Relaxed crystal structures

NaCr3O8 (C2/m), relaxed in HSE06:
{"group": "C2/m", "cell": {"a": 8.584, "b": 5.436, "c": 6.938, "beta": 90.01}, "sites": [["Na", "2a", 0, 0, 0], ["Cr", "2c", 0, 0, 0.5], ["Cr", "4i", 0.3564, 0, 0.2769], ["O", "4i", 0.2221, 0, 0.4403], ["O", "4i", 0.2811, 0, 0.0709], ["O", "8j", 0.0345, 0.2487, 0.7011]]}

LiCr3O8 (Pnnm), relaxed in HSE06:
{"group": "Pnnm", "cell": {"a": 6.388, "b": 8.257, "c": 5.429}, "sites": [["Li", "2a", 0, 0, 0], ["Cr", "2d", 0, 0.5, 0.5], ["Cr", "4g", 0.2272, 0.3485, 0], ["O", "4g", 0.0296, 0.2384, 0], ["O", "4g", 0.4347, 0.2338, 0], ["O", "8h", 0.222, 0.464, 0.2519]]}

K3Cr(O2)4 (I-42m), relaxed in HSE06:
{"group": "I-42m", "cell": {"a": 6.725, "c": 7.725}, "sites": [["K", "2a", 0, 0, 0], ["K", "4d", 0, 0.5, 0.25], ["Cr", "2b", 0, 0, 0.5], ["O", "8i", 0.1332, 0.1332, 0.3246], ["O", "8i", 0.2031, 0.2031, 0.4856]]}

K3Cr(O2)4 (I-42m), relaxed in r2SCAN+U:
{"group": "I-42m", "cell": {"a": 6.701, "c": 7.547}, "sites": [["K", "2a", 0, 0, 0], ["K", "4d", 0, 0.5, 0.25], ["Cr", "2b", 0, 0, 0.5], ["O", "8i", 0.1336, 0.1336, 0.3183], ["O", "8i", 0.2058, 0.2058, 0.4849]]}

LiU3O8 (Amm2), relaxed in HSE06:
{"group": "Amm2", "cell": {"a": 4.181, "b": 11.892, "c": 6.801}, "sites": [["Li", "2a", 0, 0, 0], ["U", "2b", 0.5, 0, 0.3535], ["U", "4e", 0.5, 0.1786, 0.8756], ["O", "2a", 0, 0, 0.3055], ["O", "2b", 0.5, 0, 0.9618], ["O", "4d", 0, 0.1591, 0.888], ["O", "4e", 0.5, 0.1253, 0.5775], ["O", "4e", 0.5, 0.1677, 0.2035]]}

GaV3O8 (Cm), relaxed in HSE06:
{"group": "Cm", "cell": {"a": 11.89, "b": 3.701, "c": 6.456, "beta": 106.72}, "sites": [["Ga", "2a", 0, 0, 0], ["V", "2a", 0.1072, 0, 0.5784], ["V", "2a", 0.3009, 0, 0.0151], ["V", "2a", 0.4105, 0, 0.591], ["O", "2a", 0.0767, 0, 0.3194], ["O", "2a", 0.1544, 0, 0.9619], ["O", "2a", 0.2572, 0, 0.6717], ["O", "2a", 0.3473, 0, 0.3292], ["O", "2a", 0.4631, 0, 0.9469], ["O", "2a", 0.5761, 0, 0.6108], ["O", "2a", 0.842, 0, 1.0246], ["O", "2a", 0.9531, 0, 0.6528]]}

LiU3O8 (P-6), relaxed in HSE06:
{"group": "P-6", "cell": {"a": 6.857, "c": 4.189}, "sites": [["Li", "1d", "1/3", "2/3", 0.5], ["U", "3j", 0.3486, 0.0061, 0], ["O", "3j", 0.7498, -0.0006, 0], ["O", "1c", "1/3", "2/3", 0], ["O", "1e", "2/3", "1/3", 0], ["O", "3k", 0.3573, 0.9706, 0.5]]}

LiCr3O8 (C2/m), relaxed in HSE06:
{"group": "C2/m", "cell": {"a": 8.366, "b": 5.427, "c": 6.342, "beta": 91.51}, "sites": [["Li", "2a", 0, 0, 0], ["Cr", "2c", 0, 0, 0.5], ["Cr", "4i", 0.3536, 0, 0.2604], ["O", "4i", 0.2293, 0, 0.4509], ["O", "4i", 0.2573, 0, 0.046], ["O", "8j", 0.033, 0.2468, 0.7254]]}

KCr3O8 (C2/m), relaxed in HSE06:
{"group": "C2/m", "cell": {"a": 8.768, "b": 5.417, "c": 7.776, "beta": 86.41}, "sites": [["K", "2a", 0, 0, 0], ["Cr", "2c", 0, 0, 0.5], ["Cr", "4i", 0.3648, 0, 0.2963], ["O", "4i", 0.2178, 0, 0.4329], ["O", "4i", 0.3139, 0, 0.1051], ["O", "8j", 0.0315, 0.2499, 0.6762]]}
